Relaxed structures: amorphous C47Si21H18N14 at 2.562 g/cm³

A learned potential made each cell by melting and quenching, and DFT then relaxed it at 0 K.

A cell of the glass, at a fixed density (C53H20N16Si24), relaxed in r2SCAN+rVV10:
113
Lattice="10.0259 0 0 0 10.0259 0 0 0 10.0259" pbc="T T T"
N 2.838 1.245 0.041
H 2.111 8.498 0.187
Si 8.622 0.307 0.32
C 7.973 3.089 0.33
H 0.566 6.709 0.503
C 0.464 3.639 0.635
H 8.894 4.961 0.599
N 0.269 0.503 0.698
H 5.113 6.07 0.676
H 8.561 6.597 0.772
C 9.045 3.942 0.963
C 7.979 8.804 0.978
H 6.929 9.11 1.017
Si 5.953 1.12 1.211
C 7.708 1.735 1.163
H 3.154 7.036 1.202
H 3.047 4.296 1.322
C 4.542 8.645 1.278
C 8.021 7.321 1.363
C 5.068 3.686 1.506
Si 3.112 1.887 1.644
C 1.132 3.775 1.82
C 5.003 6.169 1.762
C 3.92 7.363 1.901
C 5.464 9.393 2.025
C 4.865 2.289 2.072
C 2.551 3.67 2.062
C 4.936 4.767 2.318
Si 0.673 0.312 2.363
Si 6.552 6.881 2.412
C 8.925 3.902 2.498
Si 8.746 8.445 2.621
N 2.308 0.773 2.695
H 0.746 6.134 2.693
N 0.401 8.681 2.778
Si 8.238 2.195 2.873
H 8.3 4.694 2.924
C 0.299 3.904 2.962
C 6.072 8.559 3.24
C 3.138 7.493 3.257
N 9.564 1.166 3.367
Si 1.292 7.317 3.373
C 3.024 3.969 3.471
C 4.444 4.414 3.696
Si 5.214 2.441 3.825
H 3.338 6.537 3.769
C 7.508 8.572 3.958
N 6.925 2.192 4.077
C 0.747 3.72 4.241
Si 2.89 0.39 4.263
Si 7.239 6.577 4.55
C 3.333 8.527 4.47
C 2.185 3.78 4.555
N 4.329 1.285 4.779
Si 5.108 8.192 4.82
Si 0.016 1.597 4.973
C 4.598 5.189 4.953
N 8.745 6.164 5.182
C 1.281 7.364 5.246
N 1.57 0.833 5.316
C 9.78 3.338 5.278
C 5.439 6.364 5.43
C 2.394 8.062 5.559
Si 7.767 9.391 5.562
Si 7.48 2.425 5.702
C 2.699 3.845 5.933
N 8.632 0.983 5.964
C 3.878 4.657 6.053
Si 8.991 4.698 6.152
Si 9.751 7.157 6.201
C 5.983 9.171 6.167
Si 5.007 0.768 6.305
N 7.443 4.022 6.283
H 2.63 8.396 6.571
N 9.027 8.677 6.561
N 6.25 1.818 6.8
Si 2.079 1.283 6.903
C 5.148 6.352 6.949
C 2.021 3.126 7.043
H 6.734 4.282 6.959
C 4.462 5.189 7.259
Si 9.344 0.128 7.426
N 3.658 0.624 7.395
C 5.922 8.625 7.534
C 9.54 5.866 7.58
C 5.244 7.469 7.878
N 0.899 0.555 7.964
H 8.571 6.209 7.997
C 1.527 3.705 8.261
H 3.557 3.686 8.303
Si 6.961 1.671 8.367
H 8.853 3.466 8.389
H 6.244 9.243 8.369
C 1.681 5.138 8.548
H 1.982 8.448 8.482
C 4.089 4.602 8.593
C 0.595 5.955 8.556
N 8.229 0.465 8.656
C 7.942 3.128 8.869
C 2.981 5.56 8.974
Si 4.121 0.545 9.115
C 4.39 7.642 9.056
C 3.193 6.886 9.248
C 0.931 3.071 9.364
C 1.987 7.807 9.374
H 9.857 7.814 9.361
Si 1.187 1.288 9.537
C 5.503 1.672 9.472
C 0.654 7.106 9.508
C 7.032 4.066 9.588
Si 5.293 3.61 9.7
H 7.302 5.114 9.695
C 4.448 8.866 9.829

A cell of the glass, at a fixed density (C53H20N16Si23), relaxed in r2SCAN+rVV10:
112
Lattice="9.9652 0 0 0 9.9652 0 0 0 9.9652" pbc="T T T"
Si 4.689 1.287 0.085
C 3.058 2.028 0.189
C 2.472 5.312 0.219
C 0.415 6.485 0.235
N 5.361 7.159 0.205
Si 4.109 8.368 0.19
H 1.267 9.149 0.33
C 3.721 4.633 0.615
H 5.608 2.082 0.941
C 1.356 5.679 0.927
C 8.57 7.983 0.857
N 4.643 9.782 0.988
C 9.371 1.851 1.132
C 0.776 2.174 1.096
C 9.413 6.945 1.133
N 2.793 7.908 1.163
Si 5.057 5.809 1.266
C 1.767 8.98 1.286
N 6.506 4.918 1.399
H 7.157 0.519 1.464
Si 3.153 3.127 1.637
H 2.194 9.935 1.604
C 7.913 8.496 1.975
H 1.008 8.7 2.018
C 7.191 9.636 2.119
C 1.352 2.912 2.273
C 0.911 5.584 2.414
C 9.6 6.377 2.363
C 8.803 2.315 2.459
C 9.013 3.808 2.472
Si 7.647 4.889 2.685
Si 3.187 7.358 2.734
Si 4.606 9.925 2.711
C 0.494 4.144 2.782
N 4.545 6.28 2.784
C 7.687 7.598 3.105
C 4.046 2.779 3.181
H 9.702 0.533 3.284
C 6.333 9.455 3.272
C 8.63 6.48 3.383
C 9.598 1.594 3.528
C 1.78 6.447 3.488
C 4.339 1.545 3.613
N 3.585 8.816 3.572
C 0.938 2.285 3.743
C 8.122 1.92 3.834
H 1.119 7.271 3.809
C 6.577 8.082 3.753
H 4.002 3.581 3.912
N 6.602 4.608 4.08
C 0.7 3.713 4.234
H 1.692 1.676 4.252
Si 5.328 5.784 4.282
Si 7.074 0.635 4.636
H 1.668 4.059 4.622
Si 7.773 3.51 4.818
C 5.793 7.506 4.866
H 8.796 8.974 5.038
N 3.965 5.1 5.105
Si 4.228 8.462 5.127
C 9.531 4.065 5.191
Si 2.517 6.011 5.201
Si 9.194 6.019 5.152
Si 4.967 1.406 5.348
C 8.054 9.404 5.74
N 3.095 7.504 5.944
H 1.205 9.423 5.979
N 4.521 9.85 6.105
Si 7.011 7.836 6.22
C 7.945 6.372 6.316
N 4.631 2.691 6.46
H 0.756 2.811 6.507
C 9.786 3.356 6.565
Si 4.388 4.408 6.588
H 1.626 1.496 6.715
Si 0.894 5.745 6.716
C 7.394 3.131 6.822
H 5.706 5.027 6.84
C 8.612 2.457 6.937
C 8.794 9.889 6.944
C 1.227 9.365 7.08
C 8.879 1.152 7.483
Si 8.06 5.109 7.47
Si 2.521 8.098 7.452
C 1.713 0.83 7.575
C 9.83 4.466 7.605
C 9.809 8.983 7.56
Si 5.835 2.492 7.704
N 6.179 8.182 7.693
Si 5.046 9.477 7.709
H 2.779 0.807 7.784
C 3.495 4.753 8.178
C 1.669 6.633 8.183
N 5.528 0.97 8.505
N 3.702 8.765 8.537
H 0.203 4.163 8.601
C 9.548 8.109 8.571
C 1.01 1.347 8.787
C 9.586 1.302 8.771
C 2.517 5.58 8.769
N 7.281 5.661 8.88
N 5.483 3.599 9.029
C 0.548 7.091 8.992
Si 6.702 7.264 9.052
C 4.2 4.124 9.24
H 7.939 9.335 9.32
C 8.315 8.32 9.44
H 7.961 3.351 9.722
H 7.716 1.318 9.797
Si 6.886 4.316 9.827
C 8.785 1.453 9.9
C 1.642 1.828 9.953

A cell of the glass, at a fixed density (C53H21N15Si24), relaxed in r2SCAN+rVV10:
113
Lattice="9.9979 0 0 0 9.9979 0 0 0 9.9979" pbc="T T T"
N 0.378 7.171 0.116
C 7.657 1.478 0.22
H 4.871 2.098 0.261
C 1.39 2.859 0.328
C 4.715 5.008 0.273
C 5.117 7.534 0.33
Si 1.888 8.028 0.25
H 3.431 1.283 0.523
C 7.263 4.506 0.606
N 1.737 9.71 0.664
H 0.488 5.118 0.841
C 2.691 3.491 0.879
C 5.842 4.498 1.037
C 0.081 6.088 1.137
Si 6.275 0.533 1.225
C 0.264 2.626 1.32
Si 8.399 2.808 1.326
Si 8.155 6.111 1.253
N 2.558 7.347 1.654
H 2.301 6.378 1.819
N 7.101 9.186 1.907
Si 5.988 7.844 1.96
H 0.488 6.34 2.12
C 2.885 3.761 2.227
Si 1.277 0.092 2.263
C 0.713 1.803 2.391
C 5.498 4.304 2.458
N 5.362 1.246 2.636
C 4.021 4.341 2.85
C 7.055 6.477 2.767
H 2.05 3.621 2.903
N 0.04 8.995 2.915
N 4.678 8.44 2.983
C 7.967 2.133 3.075
H 0.281 4.09 3.097
Si 3.01 8.09 3.087
Si 8.306 9.534 3.153
H 8.621 4.569 3.312
C 6.08 5.469 3.252
Si 6.142 2.646 3.426
N 2.636 9.949 3.446
Si 4.502 0.044 3.509
C 0.316 1.761 3.717
C 9.449 4.052 3.806
C 3.923 5.114 4.009
C 9.08 2.53 4.07
N 2.005 7.359 4.247
C 5.191 5.738 4.284
Si 7.757 7.417 4.255
Si 0.41 8.041 4.374
N 9.314 6.746 4.717
Si 1.668 1.119 4.768
H 7.415 4.42 5.018
Si 2.705 6.016 5.032
N 5.541 2.857 5.053
N 4.679 0.142 5.209
N 2.737 2.389 5.225
Si 9.81 5.161 5.268
H 7.559 1.791 5.408
C 5.292 6.676 5.377
C 8.595 2.154 5.497
C 6.36 7.535 5.483
Si 4.284 1.795 5.58
N 1.486 5.037 5.76
C 0.213 9.064 5.863
Si 8.189 3.86 6.166
C 3.986 6.707 6.215
C 5.72 9.866 6.176
C 1.139 0.211 6.274
Si 9.284 0.624 6.325
Si 2.34 3.669 6.418
H 3.81 7.761 6.437
C 6.489 8.716 6.361
Si 5.491 3.51 6.741
H 9.989 8.396 6.711
H 7.264 6.201 6.964
C 5.848 0.908 7.146
H 0.53 2.337 7.202
H 2.039 8.084 7.169
C 4.757 1.883 7.302
C 2.093 0.109 7.419
N 7.002 3.93 7.403
C 3.949 4.411 7.415
C 7.517 8.79 7.432
C 3.857 5.93 7.512
C 8.14 0.135 7.729
C 1.437 2.68 7.704
C 2.517 8.844 7.788
C 7.006 1.074 7.902
C 7.057 6.501 7.995
H 5.986 6.692 7.993
C 2.291 1.427 8.133
C 7.825 7.733 8.226
C 3.735 1.967 8.471
H 8.997 4.956 8.639
C 3.722 3.519 8.65
C 3.689 6.657 8.684
Si 7.53 4.915 8.766
H 1.232 4.529 8.912
C 3.311 8.13 8.868
C 6.976 1.877 9.009
H 9.864 3.433 8.96
C 0.956 3.47 8.971
H 5.689 9.976 9.018
H 6.182 2.6 9.099
Si 8.983 0.27 9.452
Si 1.239 1.053 9.66
C 4.47 8.615 9.741
C 4.24 1.327 9.794
C 4.533 6.292 9.837
Si 8.798 7.917 9.79
C 5.013 0.001 9.884
C 3.635 4.007 9.926

A cell of the glass, at a fixed density (C53H20N16Si24), relaxed in r2SCAN+rVV10:
113
Lattice="10.0259 0 0 0 10.0259 0 0 0 10.0259" pbc="T T T"
Si 0.04 3.374 0.124
C 3.677 5.012 0.258
C 1.822 3.405 0.41
N 9.79 7.763 0.444
C 2.597 2.265 0.539
Si 3.912 6.992 0.496
C 7.471 5.991 0.57
Si 9.282 6.132 0.627
N 9.105 0.273 0.665
N 2.381 7.648 0.933
H 6.275 3.087 1.083
Si 6.805 7.632 1.071
C 3.876 0.339 1.255
Si 8.169 1.603 1.314
H 3.593 9.335 1.395
N 9.104 3.018 1.47
H 1.751 0.606 1.576
C 2.658 1.217 1.635
C 3.822 4.681 1.633
N 5.138 7.369 1.608
Si 9.355 8.935 1.624
C 5.595 3.135 1.915
H 5.86 5.215 1.916
C 0.005 5.572 2.113
C 4.997 0.618 2.192
H 2.921 4.699 2.249
C 5.123 4.503 2.284
N 7.799 8.441 2.285
C 5.088 2.068 2.528
Si 1.725 7.789 2.553
Si 9.267 4.114 2.799
N 0.614 9.155 2.803
N 7.868 1.229 2.966
C 2.788 1.796 3.014
C 5.431 9.66 3.01
C 0.804 6.235 3.058
Si 4.804 7.969 3.226
Si 7.158 9.72 3.314
H 5.013 4.602 3.356
C 3.982 2.294 3.478
N 3.078 7.97 3.63
C 1.594 2.012 3.71
H 7.427 5.354 3.739
H 6.963 3.645 3.842
C 7.787 4.349 3.918
Si 0.644 0.435 4.036
H 5.704 5.936 4.102
C 0.406 4.136 4.343
C 0.903 5.594 4.284
H 7.946 7.241 4.322
C 1.575 3.268 4.382
C 5.751 6.937 4.534
Si 8.613 1.194 4.554
C 3.983 3.121 4.651
C 2.772 3.84 4.877
H 4.812 9.777 4.984
N 7.655 9.887 4.952
C 7.166 7.169 5.088
Si 2.423 7.871 5.231
H 5.923 2.689 5.447
Si 8.914 3.981 5.356
C 1.672 6.09 5.449
H 5.089 6.854 5.393
C 5.046 3.326 5.523
C 2.803 5.028 5.731
C 1.336 9.726 5.684
N 8.56 2.358 5.809
Si 7.521 8.716 6.106
C 2.322 0.462 6.271
Si 4.58 9.432 6.394
N 3.553 8.016 6.467
C 4.98 4.231 6.589
C 3.848 5.179 6.65
Si 7.821 6.381 6.645
Si 0.394 6.505 6.829
C 9.144 7.862 6.799
C 9.142 5.033 6.875
C 3.367 0.779 6.967
N 6.079 9.038 7.119
Si 9.989 9.375 7.316
Si 8.278 2.033 7.513
H 3.588 2.872 7.599
C 5.966 4.026 7.646
Si 3.462 6.757 7.649
N 8.566 0.316 7.788
H 0.552 2.526 7.801
C 6.463 6.341 7.777
C 3.647 1.877 8.022
C 6.617 2.738 7.974
C 9.514 4.394 8.093
C 9.695 2.932 8.332
C 1.646 6.593 8.321
H 2.19 9.592 8.255
Si 5.982 7.911 8.424
C 6.345 5.107 8.474
C 1.21 9.471 8.701
C 4.753 1.591 9.003
N 4.358 7.482 8.954
C 6.096 2.028 9.057
C 1.405 5.37 9.117
H 3.843 9.639 9.208
H 0.984 0.316 9.319
C 9.981 5.052 9.334
Si 7.9 0.002 9.439
C 3.258 1.724 9.443
Si 1.252 7.909 9.627
H 4.547 4.742 9.668
C 7.095 5.008 9.697
N 6.911 8.61 9.669
C 4.048 0.514 9.78
H 7.608 4.042 9.769
C 2.316 4.598 9.8
C 7.028 1.451 9.968

A cell of the glass, at a fixed density (C52H20N16Si23), relaxed in r2SCAN+rVV10:
111
Lattice="9.939 0 0 0 9.939 0 0 0 9.939" pbc="T T T"
Si 9.269 7.96 0.033
C 5.566 3.003 0.101
C 3.643 7.147 0.118
C 3.329 2.114 0.407
N 0.923 3.858 0.42
H 7.596 6.336 0.448
C 6.312 8.011 0.417
H 5.444 6.134 0.514
C 3.056 5.788 0.675
N 0.23 6.555 0.687
H 3.392 7.911 0.861
Si 9.283 0.964 1.048
C 5.251 3.741 1.23
Si 3.478 3.965 1.213
N 9.123 9.182 1.249
H 5.272 0.577 1.383
C 3.193 1.031 1.51
H 6.376 8.094 1.495
N 7.902 1.848 1.627
Si 7.864 3.602 1.552
H 2.759 6.096 1.676
C 4.348 0.339 1.9
Si 0.897 3.378 2.035
C 0.747 1.546 2.138
C 6.246 4.316 2.081
C 1.991 0.733 2.216
H 6.228 5.41 2.165
Si 9.747 6.043 2.353
N 9.284 4.201 2.551
C 2.428 4.08 2.788
Si 8.546 8.724 2.832
C 4.358 9.337 2.936
N 8.415 6.951 3.009
Si 7.141 1.323 3.109
H 0.244 1.377 3.099
N 7.084 9.516 3.15
C 1.972 9.591 3.172
C 2.456 5.507 3.351
C 1.301 6.244 3.419
C 3.184 8.972 3.536
N 5.724 2 3.585
Si 5.864 3.647 3.844
N 5.748 6.937 3.918
Si 5.759 8.747 3.939
C 0.933 9.129 4.05
C 9.538 9.442 4.138
N 8.378 1.975 4.23
Si 3.057 3.057 4.223
Si 8.752 3.621 4.23
Si 7.305 6.246 4.252
Si 4.073 6.376 4.297
N 7.319 4.537 4.406
C 4.421 4.037 4.749
C 3.243 8.031 4.733
Si 1.466 7.519 4.766
N 2.037 2.101 5.018
Si 8.706 0.622 5.262
N 0.031 3.993 5.334
C 4.048 5.119 5.672
H 6.544 1.258 5.821
C 5.914 9.201 5.787
C 8.02 6.668 5.95
H 8.252 7.75 5.957
C 3.421 8.879 6.002
C 7.007 0.289 6.083
Si 0.866 2.53 6.097
H 7.811 2.966 6.134
Si 9.541 5.465 6.181
H 6.238 8.242 6.22
C 0.979 6.677 6.351
N 9.717 1.18 6.547
C 4.595 9.489 6.455
H 5.958 4.789 6.626
C 5.059 5.387 6.653
Si 2.477 5.613 6.658
C 2.327 9.271 6.841
C 7.672 3.435 7.085
C 7.642 6.125 7.262
C 8.316 4.769 7.452
C 7.297 0.287 7.649
C 4.79 6.296 7.613
C 4.268 0.305 7.665
C 1.416 3.118 7.744
C 3.444 6.718 7.7
Si 1.343 8.03 7.714
C 2.883 0.129 7.865
Si 9.205 0.406 8.013
C 6.44 1.417 8.045
H 2.15 2.334 7.971
C 6.936 2.778 8.017
C 2.009 4.492 8.025
H 6.876 9.294 8.039
C 5.055 1.246 8.428
C 7.046 6.819 8.404
H 2.999 4.32 8.49
C 5.7 6.768 8.539
N 9.874 8.725 8.504
H 2.343 0.432 8.752
C 8.821 4.477 8.816
C 2.829 7.294 8.76
Si 0.148 3.064 9.032
H 9.317 5.362 9.212
C 6.735 3.373 9.304
N 9.552 1.449 9.355
C 4.622 2.08 9.511
H 2.458 2.028 9.707
C 7.81 4.086 9.773
Si 1.46 5.45 9.77
C 7.552 7.255 9.77
C 5.205 7.057 9.904
H 6.205 9.016 9.933

A cell of the glass, at a fixed density (C53H20N16Si24), relaxed in r2SCAN+rVV10:
113
Lattice="10.0259 0 0 0 10.0259 0 0 0 10.0259" pbc="T T T"
H 6.041 6.596 0.011
Si 4.268 2.831 0.05
H 5.104 4.938 0.088
Si 9.59 8.368 0.174
C 2.438 8.869 0.41
Si 3.939 7.87 0.519
N 5.505 1.718 0.56
C 8.082 9.393 0.731
C 7.937 5.995 0.785
C 9.317 6.486 0.774
C 0.64 3.26 0.973
N 5.288 8.871 1.009
C 1.191 8.625 1.181
C 8.307 0.727 1.255
Si 2.146 2.401 1.408
Si 2.69 5.385 1.424
N 3.432 3.711 1.611
Si 6.841 1.763 1.717
N 3.947 6.586 1.683
C 9.449 1.169 1.798
N 7.67 3.248 1.982
Si 6.694 8.863 1.985
Si 0.458 7.078 2.093
Si 9.386 2.93 2.201
Si 0.755 0.039 2.3
Si 7.296 4.888 2.255
H 3.133 0.575 2.646
N 1.513 5.782 2.608
C 2.202 1.13 2.734
N 5.637 4.908 2.791
N 6.571 7.437 2.899
Si 5.119 6.549 2.957
Si 4.366 3.796 3.123
C 6.434 0.318 3.177
C 9.291 8.034 3.156
H 4.941 2.477 3.299
H 4.406 9.514 3.29
C 9.473 9.347 3.434
N 8.201 5.422 3.645
H 2.13 1.536 3.747
H 2.848 7.789 3.695
C 5.095 0.171 3.779
N 9.808 3.363 3.809
Si 7.947 7.09 3.871
H 0.519 2.807 4.225
Si 2.028 5.642 4.225
C 8.736 0.24 4.34
C 7.405 0.653 4.255
N 3.173 4.267 4.356
H 0.821 8.497 4.439
C 4.404 6.791 4.649
C 2.994 7.279 4.661
Si 9.245 4.671 4.765
C 4.657 0.865 4.876
H 3.639 0.743 5.228
C 6.894 1.604 5.222
N 0.668 5.519 5.215
H 5.978 5.545 5.239
C 1.316 8.969 5.248
C 9.584 0.764 5.372
C 5.515 1.803 5.503
C 4.97 5.883 5.498
C 8.191 7.516 5.621
C 2.47 8.318 5.648
H 8.188 8.604 5.675
C 0.776 0.135 5.783
H 9.237 7.226 5.77
C 7.842 2.366 5.914
C 9.198 1.954 6.034
Si 3.867 4.486 5.995
C 5.037 2.831 6.511
C 7.413 3.519 6.591
C 8.457 4.579 6.649
H 6.53 8.904 6.58
C 7.342 6.952 6.67
C 3.048 8.772 6.829
C 1.428 0.657 6.939
C 0.033 2.652 6.933
Si 0.919 5.526 6.917
C 6.143 3.599 7.146
N 2.685 5.12 7.139
H 4.351 2.336 7.222
C 6.349 7.994 7.17
C 7.699 5.766 7.274
C 9.73 4.036 7.4
H 7.747 0.571 7.506
C 2.407 9.863 7.482
C 1.074 1.933 7.556
H 9.725 8.86 7.666
Si 4.589 8.265 7.771
C 0.268 6.763 8.043
C 5.955 4.473 8.293
C 9.558 8.03 8.356
C 8.042 0.702 8.548
C 6.902 5.451 8.467
H 9.134 0.647 8.602
Si 7.544 8.006 8.604
Si 3.353 5.588 8.694
N 4.575 9.789 8.666
H 7.772 1.727 8.833
C 1.54 2.421 8.846
C 9.64 4.029 8.926
N 4.14 7.094 8.949
Si 2.93 0.102 9.201
C 4.78 4.377 9.219
H 8.629 3.908 9.341
C 7.358 9.672 9.412
Si 0.349 5.687 9.496
C 0.581 3.158 9.591
C 7.041 6.433 9.639
C 2.702 1.887 9.678
Si 5.655 0.077 9.872
N 2.084 5.536 9.888
